Relaxed surfaces of YPt2Zn4 (P42/mnm)

Miller indices refer to the conventional cell with roughly a = 7.5 Å, c = 4.3 Å. A slab's termination, or an adsorbate's site, needn't be the most stable one. Unless it was free, the lattice is the bulk crystal's, which may come from another functional.

A (100) slab (16 Pt, 8 Y and 32 Zn atoms), relaxed in r2SCAN:
56
Lattice="4.2484 0 0 0 14.848 0 0 0 30.148" pbc="T T F"
Y 0 0.09 7.995
Zn 2.124 11.862 8.506
Zn 2.124 4.402 8.573
Zn 0 3.049 8.697
Zn 0 10.394 8.698
Pt 2.124 1.665 9.081
Pt 2.124 9.29 9.381
Pt 0 12.758 9.632
Pt 0 5.352 9.767
Zn 2.124 6.766 9.863
Zn 2.124 14.162 10.222
Zn 0 8.335 10.418
Zn 0 1.268 10.673
Y 2.124 3.907 11.479
Y 2.124 11.15 11.453
Zn 0 13.772 12.004
Zn 0 6.423 12.121
Zn 2.124 8.135 12.242
Zn 2.124 0.794 12.433
Pt 0 9.479 12.871
Pt 0 2.203 12.988
Pt 2.124 5.922 13.534
Pt 2.124 13.298 13.454
Zn 0 11.825 13.916
Zn 0 4.531 14.066
Zn 2.124 2.631 14.344
Zn 2.124 9.973 14.341
Y 0 14.79 15.044
Y 0 7.482 15.105
Zn 2.124 4.793 15.804
Zn 2.124 12.299 15.807
Zn 0 2.893 16.082
Zn 0 10.447 16.232
Pt 2.124 1.502 16.614
Pt 2.124 8.974 16.694
Pt 0 5.221 17.16
Pt 0 12.793 17.277
Zn 2.124 6.63 17.715
Zn 2.124 14.137 17.906
Zn 0 1.001 18.027
Zn 0 8.5 18.144
Y 2.124 3.518 18.669
Y 2.124 11.122 18.695
Zn 0 6.156 19.475
Zn 0 13.937 19.73
Zn 2.124 8.11 19.926
Zn 2.124 0.658 20.285
Pt 0 2.072 20.381
Pt 0 9.514 20.516
Pt 2.124 12.982 20.767
Pt 2.124 5.759 21.067
Zn 0 4.375 21.451
Zn 0 11.878 21.45
Zn 2.124 3.022 21.575
Zn 2.124 10.41 21.642
Y 0 7.334 22.153

A (100) slab (8 Pt, 4 Y and 16 Zn atoms), relaxed in r2SCAN with the first 11 atoms held:
28
Lattice="4.2484 0 0 0 7.424 0 0 0 29.4115" pbc="T T F"
Pt 2.124 1.597 12.223
Pt 0 5.309 12.74
Zn 2.124 6.687 13.258
Zn 0 1.079 13.601
Y 2.124 3.712 14.337
Zn 0 6.345 15.074
Zn 2.124 0.737 15.417
Pt 0 2.115 15.935
Pt 2.124 5.827 16.452
Zn 0 4.449 16.97
Zn 2.124 2.633 17.313
Zn 0 6.627 7.855
Zn 2.124 0.617 8.113
Pt 0 1.793 8.669
Pt 2.124 5.662 9.001
Zn 0 4.299 9.247
Zn 2.124 2.701 9.784
Y 0 7.321 10.694
Zn 2.124 4.72 11.375
Zn 0 2.974 11.64
Y 0 0.018 17.937
Zn 2.124 4.934 18.784
Zn 0 2.92 19.162
Pt 2.124 1.427 19.687
Pt 0 5.244 20.38
Zn 0 0.57 20.91
Zn 2.124 6.597 20.895
Y 2.124 3.584 21.366

A (110) slab (8 Pt, 4 Y and 16 Zn atoms), relaxed in r2SCAN:
28
Lattice="4.2484 0 0 0 10.4991 0 0 0 26.2838" pbc="T T F"
Zn 2.124 1.444 8.109
Zn 2.124 9.055 8.109
Pt 0 0 8.376
Zn 0 2.427 9.128
Zn 0 8.072 9.128
Pt 2.124 3.059 10.339
Pt 2.124 7.44 10.339
Y 0 5.25 10.564
Y 2.124 0 10.706
Zn 0 2.388 11.831
Zn 0 8.111 11.831
Zn 2.124 3.907 12.743
Zn 2.124 6.592 12.743
Pt 0 0 12.786
Zn 2.124 1.343 13.54
Pt 0 5.25 13.498
Zn 2.124 9.156 13.54
Zn 0 2.861 14.453
Zn 0 7.638 14.453
Y 2.124 5.25 15.578
Y 0 0 15.72
Pt 2.124 2.19 15.945
Pt 2.124 8.309 15.945
Zn 0 2.823 17.156
Zn 0 7.676 17.156
Pt 0 5.25 17.908
Zn 2.124 3.806 18.174
Zn 2.124 6.693 18.174

A (211) slab (16 Pt, 8 Y and 32 Zn atoms), relaxed in r2SCAN:
56
Lattice="8.5537 0 0 -4.2202 10.4643 0 0 0 24.9469" pbc="T T F"
Zn 5.239 0.368 7.752
Pt 3.742 2.403 7.914
Zn 2.682 8.128 7.969
Zn 1.568 3.625 8.162
Pt -0.295 1.959 8.388
Zn 0.961 6.236 8.394
Zn -1.602 7.085 8.525
Zn -0.897 4.502 8.588
Y 2.019 0.206 8.697
Y 4.264 5.306 8.781
Pt 0.378 8.68 8.826
Zn 5.919 2.414 9.193
Pt 4.785 8.171 9.28
Zn 3.154 10.301 9.412
Zn 3.308 2.774 10.346
Pt 1.904 4.956 10.435
Zn 4.764 0.19 10.491
Pt 6.152 4.412 10.74
Zn -0.42 5.997 10.88
Zn -1.169 8.688 10.894
Y 0.01 2.563 11.093
Y 2.159 7.844 11.136
Zn 5.628 6.889 11.361
Zn -3.759 9.551 11.448
Pt 2.465 0.688 11.528
Pt 6.805 0.254 11.97
Zn 5.301 2.389 12.041
Zn 3.941 4.898 11.988
Zn 1.256 5.337 12.905
Zn 2.616 2.828 12.959
Pt -0.248 7.472 12.977
Pt 4.092 7.039 13.419
Zn -2.458 8.639 13.499
Zn 0.928 0.837 13.586
Y 0.178 10.347 13.811
Y -2.007 5.164 13.853
Zn 6.977 1.729 14.067
Zn 3.506 9.503 14.053
Pt 0.405 3.314 14.207
Pt 4.652 2.771 14.512
Zn 1.793 7.536 14.456
Zn 3.249 4.953 14.601
Zn -0.817 7.89 15.535
Pt -2.448 10.02 15.667
Zn 0.638 5.312 15.754
Pt 1.959 9.511 16.121
Y 2.293 2.42 16.166
Y 4.538 7.52 16.25
Zn 8.159 0.641 16.422
Zn -1.1 3.224 16.359
Zn 5.595 1.49 16.553
Pt -1.702 5.767 16.559
Zn 4.989 4.101 16.784
Pt 2.815 5.323 17.032
Zn -0.345 10.062 16.978
Zn 1.318 7.358 17.195

A (210) slab (16 Pt, 8 Y and 32 Zn atoms), relaxed in r2SCAN with the first 22 atoms held:
56
Lattice="4.2484 0 0 0 16.6006 0 0 0 28.923" pbc="T T F"
Pt 0 9.015 11.971
Zn 0 6.464 12.089
Y 0 3.32 12.454
Zn 0 0.176 12.819
Pt 0 14.226 12.937
Zn 2.124 12.762 13.09
Pt 2.124 5.463 13.168
Zn 0 10.984 13.596
Zn 2.124 15.306 13.938
Y 2.124 8.3 14.114
Zn 2.124 1.295 14.29
Zn 0 5.616 14.633
Zn 2.124 3.839 15.138
Pt 2.124 11.137 15.06
Pt 0 2.374 15.291
Zn 0 16.424 15.409
Y 0 13.28 15.774
Zn 0 10.136 16.14
Pt 0 7.586 16.257
Zn 2.124 6.122 16.41
Pt 2.124 15.424 16.489
Zn 0 4.344 16.916
Zn 2.124 14.232 8.019
Zn 2.124 0.364 8.7
Pt 2.124 7.829 8.663
Zn 0 12.994 8.719
Pt 0 15.557 8.748
Zn 0 6.564 9.148
Y 0 9.787 9.273
Zn 2.124 2.774 9.739
Pt 2.124 12.043 9.707
Pt 0 4.1 9.798
Zn 0 1.254 10.027
Zn 2.124 5.312 10.515
Y 2.124 14.901 10.872
Zn 2.124 7.863 11.12
Zn 0 12.236 11.275
Pt 2.124 1.129 11.73
Zn 2.124 10.501 11.776
Y 2.124 1.622 17.406
Zn 2.124 8.644 17.361
Zn 2.124 11.396 17.534
Zn 0 15.671 17.897
Pt 2.124 4.49 18.463
Zn 2.124 13.853 18.507
Zn 0 9.723 18.715
Pt 0 12.297 18.838
Y 0 6.599 18.984
Zn 0 3.436 19.429
Pt 0 0.893 19.663
Zn 2.124 16.082 19.924
Pt 2.124 8.629 19.961
Zn 0 14.505 20.131
Zn 2.124 2.274 20.251
Y 2.124 11.367 20.486
Zn 0 8.767 21.262

A (221) slab (20 Pt, 10 Y and 40 Zn atoms), relaxed in r2SCAN with the first 19 atoms held:
70
Lattice="10.4991 0 0 5.2496 9.9877 0 0 0 26.1538" pbc="T T F"
Zn 3.909 0.3 11.206
Zn 6.59 0.3 11.206
Pt 5.25 2.427 11.805
Y 10.499 7.229 12.116
Pt 10.499 2.042 12.427
Zn 9.158 4.169 13.026
Zn 11.84 4.169 13.026
Zn 2.382 1.56 13.208
Zn 8.117 1.56 13.208
Y 5.25 9.036 13.232
Pt 8.24 9.036 13.232
Pt 12.758 9.036 13.232
Zn 7.632 6.524 13.257
Zn 13.366 6.524 13.257
Zn 3.909 3.914 13.439
Zn 6.59 3.914 13.439
Pt 5.25 6.041 14.038
Y 5.25 0.855 14.349
Pt 10.499 5.657 14.66
Y 10.499 0.323 8.086
Pt 5.25 4.942 8.251
Zn 3.785 7.042 8.5
Zn 6.714 7.042 8.5
Zn 8.179 9.349 8.571
Zn 12.819 9.349 8.571
Zn 2.838 4.338 8.652
Zn 7.662 4.338 8.652
Pt 2.256 1.836 8.886
Pt 8.243 1.836 8.886
Y 5.25 2.015 8.888
Zn 9.214 6.762 8.952
Zn 11.784 6.762 8.952
Pt 10.499 8.89 9.515
Y 10.499 3.644 9.956
Pt 5.25 8.404 10.158
Zn 1.372 0.514 10.878
Zn 9.128 0.514 10.878
Y 5.25 5.417 10.959
Pt 8.324 5.473 10.963
Pt 12.674 5.473 10.963
Zn 7.635 7.973 10.969
Zn 13.364 7.973 10.969
Zn 2.864 2.984 11.079
Zn 7.635 2.984 11.079
Zn 9.188 7.81 15.262
Zn 11.81 7.81 15.262
Zn 2.292 0.135 15.448
Zn 8.207 0.135 15.448
Zn 8.14 5.052 15.358
Zn 12.858 5.052 15.358
Pt 3.107 2.597 15.495
Pt 7.393 2.597 15.495
Y 10.499 2.556 15.471
Zn 6.575 7.558 15.667
Zn 14.423 7.558 15.667
Pt 5.25 9.638 16.443
Y 5.25 4.513 16.518
Pt 10.499 9.084 17.066
Zn 3.976 1.254 17.474
Zn 6.523 1.254 17.474
Y 10.499 6.003 17.539
Pt 7.623 6.177 17.519
Pt 13.375 6.177 17.519
Zn 8.018 8.715 17.697
Zn 12.981 8.715 17.697
Zn 2.411 3.68 17.786
Zn 8.088 3.68 17.786
Zn 1.494 1.068 17.965
Zn 9.005 1.068 17.965
Pt 10.499 3.1 18.187

A (310) slab (20 Pt, 10 Y and 40 Zn atoms), relaxed in r2SCAN with the first 22 atoms held:
70
Lattice="4.2484 0 0 0 23.4768 0 0 0 26.7113" pbc="T T F"
Pt 0 1.01 11.335
Zn 2.124 2.481 11.391
Zn 2.124 14.003 11.824
Pt 2.124 20.802 12.018
Pt 2.124 9.718 12.345
Zn 2.124 16.517 12.539
Zn 2.124 4.562 12.973
Pt 0 6.033 13.028
Zn 0 2.731 13.222
Zn 0 8.574 13.273
Y 2.124 0 13.356
Y 0 11.738 13.356
Zn 0 14.902 13.439
Zn 0 20.746 13.489
Pt 0 17.444 13.683
Zn 2.124 18.915 13.738
Zn 2.124 6.96 14.172
Pt 2.124 13.759 14.366
Pt 2.124 2.675 14.693
Zn 2.124 9.474 14.887
Zn 2.124 20.995 15.32
Pt 0 22.467 15.376
Pt 2.124 0.383 7.885
Zn 2.124 6.816 8.144
Zn 0 22.519 8.222
Zn 2.124 18.645 8.299
Zn 0 17.211 8.546
Pt 0 19.955 8.544
Y 0 2.206 8.789
Zn 0 5.538 8.786
Zn 0 11.115 8.836
Pt 0 8.103 8.919
Zn 2.124 9.541 8.856
Y 2.124 14.074 8.893
Zn 2.124 21.078 9.357
Pt 2.124 4.398 9.605
Pt 2.124 16.661 9.903
Zn 2.124 0.017 10.317
Pt 0 13.064 10.504
Zn 2.124 11.542 10.61
Zn 0 9.687 10.912
Zn 0 15.599 10.865
Y 2.124 7.063 11.029
Zn 0 21.94 11.011
Zn 0 4.293 11.124
Y 0 18.812 11.096
Y 0 4.665 15.615
Zn 0 19.184 15.587
Zn 0 1.537 15.701
Y 2.124 16.414 15.682
Zn 0 7.878 15.846
Zn 0 13.79 15.799
Zn 2.124 11.934 16.101
Pt 0 10.413 16.207
Zn 2.124 23.46 16.395
Pt 2.124 6.816 16.809
Pt 2.124 19.079 17.106
Zn 2.124 2.399 17.355
Y 2.124 9.403 17.818
Pt 0 15.374 17.792
Zn 0 12.362 17.875
Zn 2.124 13.936 17.855
Zn 0 17.939 17.925
Y 0 21.271 17.922
Pt 0 3.522 18.167
Zn 0 6.266 18.165
Zn 2.124 4.832 18.413
Zn 0 0.957 18.49
Zn 2.124 16.661 18.568
Pt 2.124 23.094 18.827

A (301) slab (20 Pt, 10 Y and 40 Zn atoms), relaxed in r2SCAN:
70
Lattice="7.424 0 0 0 14.7498 0 0 0 26.2649" pbc="T T F"
Zn 6.631 6.789 7.891
Zn 4.505 14.164 7.891
Zn 3.089 1.505 8.562
Zn 0.623 8.88 8.562
Pt 1.504 6.439 8.738
Pt 2.208 13.814 8.738
Y 0.055 3.943 9.116
Y 3.657 11.318 9.116
Pt 5.665 1.268 9.158
Zn 4.641 6.117 9.219
Pt 5.471 8.643 9.158
Zn 6.495 13.492 9.219
Zn 4.381 3.402 9.662
Zn 6.755 10.777 9.662
Zn 0.635 0.753 9.808
Zn 3.077 8.128 9.808
Pt 2.103 2.664 10.622
Zn 2.72 5.189 10.579
Pt 1.609 10.039 10.622
Zn 0.992 12.564 10.579
Y 0.072 7.327 11.046
Y 3.64 14.702 11.046
Pt 5.813 4.845 11.238
Pt 5.323 12.22 11.238
Zn 6.267 2.273 11.428
Zn 4.869 9.648 11.428
Zn 4.411 6.9 11.904
Zn 6.725 14.275 11.904
Zn 0.727 4.228 12.192
Zn 2.985 11.603 12.192
Zn 1.104 1.455 12.661
Zn 2.608 8.83 12.661
Pt 2.168 6.267 12.88
Pt 1.544 13.642 12.88
Y 3.712 3.638 13.132
Y 0 11.013 13.132
Pt 5.256 1.009 13.385
Pt 5.88 8.384 13.385
Zn 6.32 5.822 13.604
Zn 4.816 13.197 13.604
Zn 6.697 3.049 14.073
Zn 4.439 10.423 14.073
Zn 3.013 0.377 14.361
Zn 0.699 7.752 14.361
Zn 1.157 5.004 14.837
Zn 2.555 12.378 14.837
Pt 1.611 2.432 15.026
Pt 2.101 9.806 15.026
Y 3.784 7.324 15.219
Y 7.352 14.699 15.219
Pt 5.321 4.612 15.643
Pt 5.815 11.987 15.643
Zn 4.704 2.087 15.685
Zn 6.432 9.462 15.685
Zn 6.789 6.524 16.457
Zn 4.347 13.899 16.457
Zn 3.043 3.875 16.603
Zn 0.669 11.25 16.603
Zn 2.783 1.16 17.046
Zn 0.929 8.535 17.046
Y 7.369 3.334 17.149
Pt 1.759 6.008 17.107
Y 3.767 10.708 17.149
Pt 1.953 13.383 17.107
Pt 5.92 0.837 17.527
Pt 5.216 8.212 17.527
Zn 4.335 5.771 17.703
Zn 6.801 13.146 17.703
Zn 0.793 0.488 18.374
Zn 2.919 7.862 18.374

A (221) slab (40 Pt, 20 Y and 80 Zn atoms), relaxed in r2SCAN:
140
Lattice="11.2833 0 0 1.5138 18.5872 0 0 0 26.4649" pbc="T T F"
Y 0.292 0.082 8.14
Pt 1.887 6.885 8.278
Pt 8.4 16.281 8.262
Zn 2.372 15.604 8.423
Zn 4.388 6.559 8.52
Zn 3.049 9.133 8.453
Zn 10.936 15.948 8.529
Zn 9.404 2.359 8.626
Zn 2.51 4.483 8.634
Zn 8.965 13.857 8.628
Zn 6.613 18.025 8.599
Zn 9.497 18.562 8.63
Zn 11.629 8.833 8.668
Zn 4.597 11.259 8.744
Zn 7.071 6.628 8.799
Y 5.857 14.889 8.82
Zn 6.731 2.146 8.88
Pt 0.631 2.8 8.905
Zn 5.457 4.335 8.924
Pt 9.216 8.077 8.929
Zn 1.717 11.246 8.925
Zn 11.913 13.585 8.876
Y 10.612 5.594 9.024
Pt 6.955 12.281 8.992
Pt 4.162 17.372 8.96
Pt 3.128 13.323 9.311
Pt 7.928 4.285 9.489
Y 9.568 10.962 9.943
Y 3.182 1.652 9.96
Pt 5.049 8.553 9.956
Pt 11.401 17.886 10.216
Zn 7.489 8.393 10.749
Pt 5.901 0.681 10.752
Pt 10.322 13.736 10.849
Zn 11.116 1.489 10.917
Pt 3.854 4.468 10.88
Zn 6.212 10.706 10.855
Zn 12.128 15.575 10.933
Y 2.397 7.158 10.994
Pt 0.954 9.915 10.979
Zn 3.512 10.282 10.977
Zn 3.65 15.246 10.973
Y 8.742 16.458 10.997
Zn 2.634 17.594 10.991
Zn 8.43 1.208 11.057
Zn 1.309 3.901 11.136
Zn 5.678 6.336 11.063
Zn 10.393 8.105 11.133
Zn 4.946 12.942 11.078
Zn 7.775 13.326 11.107
Zn 5.546 17.479 11.112
Zn 9.616 3.607 11.322
Zn 8.438 5.96 11.362
Pt 6.119 15.13 11.805
Pt 10.98 5.727 11.901
Y 1.676 12.697 11.914
Y 6.411 3.399 12.05
Pt 8.2 10.199 12.41
Pt 1.784 0.998 12.516
Zn 4.376 0.802 12.869
Zn 9.505 12.415 12.898
Zn 3.139 3.144 12.95
Zn 10.703 10.052 13.007
Pt 4.262 11.535 13.089
Pt 2.196 15.497 13.086
Zn 7.007 0.444 13.15
Zn 4.343 5.556 13.216
Zn 8.859 7.867 13.234
Y 5.556 8.851 13.232
Zn 2.253 9.835 13.231
Zn 6.768 12.145 13.249
Zn 10.914 14.802 13.175
Y 11.954 18.144 13.232
Zn 11.481 2.899 13.29
Zn 4.104 17.257 13.315
Pt 8.915 2.205 13.379
Pt 6.849 6.167 13.376
Zn 11.692 7.649 13.457
Zn 7.972 14.557 13.515
Zn 1.607 5.286 13.567
Zn 6.735 16.899 13.596
Pt 9.327 16.703 13.949
Pt 2.912 7.503 14.055
Y 4.701 14.303 14.415
Y 9.435 5.004 14.551
Pt 11.415 11.975 14.564
Pt 4.992 2.572 14.66
Zn 2.673 11.741 15.103
Zn 1.496 14.094 15.143
Zn 12.002 9.596 15.332
Zn 9.802 13.801 15.329
Zn 5.565 0.222 15.353
Zn 3.336 4.376 15.358
Zn 6.166 4.76 15.386
Zn 5.434 11.365 15.402
Zn 2.682 16.493 15.407
Zn 8.477 0.107 15.474
Y 2.37 1.243 15.467
Zn 10.267 2.127 15.532
Zn 7.462 2.455 15.492
Zn 7.6 7.419 15.488
Pt 10.158 7.786 15.486
Y 8.714 10.543 15.47
Zn 11.279 16.212 15.548
Pt 0.79 3.965 15.616
Zn 4.9 6.995 15.61
Pt 7.257 13.233 15.585
Zn 3.622 9.308 15.716
Pt 5.21 17.02 15.713
Pt 12.507 18.402 16.249
Y 1.544 6.739 16.522
Pt 6.063 9.148 16.509
Y 7.929 16.049 16.505
Pt 3.184 13.416 16.976
Pt 7.983 4.378 17.154
Y 11.782 12.107 17.441
Pt 6.95 0.33 17.505
Pt 4.157 5.42 17.473
Zn 9.394 6.456 17.54
Pt 1.895 9.625 17.536
Zn 5.655 13.366 17.541
Y 5.255 2.813 17.645
Zn 10.482 4.116 17.589
Pt 10.481 14.902 17.56
Zn 4.38 15.555 17.585
Zn 6.515 6.442 17.721
Zn 4.041 11.073 17.666
Zn 2.147 3.844 17.837
Zn 10.766 8.869 17.797
Zn 8.601 13.219 17.831
Zn 1.707 15.343 17.839
Zn 3.129 17.727 17.835
Zn 0.176 1.754 17.936
Zn 6.724 11.143 17.945
Zn 6.012 18.263 17.866
Zn 8.74 2.098 18.042
Zn 8.063 8.569 18.012
Pt 2.711 1.421 18.203
Pt 9.225 10.817 18.187
Y 10.82 17.62 18.325
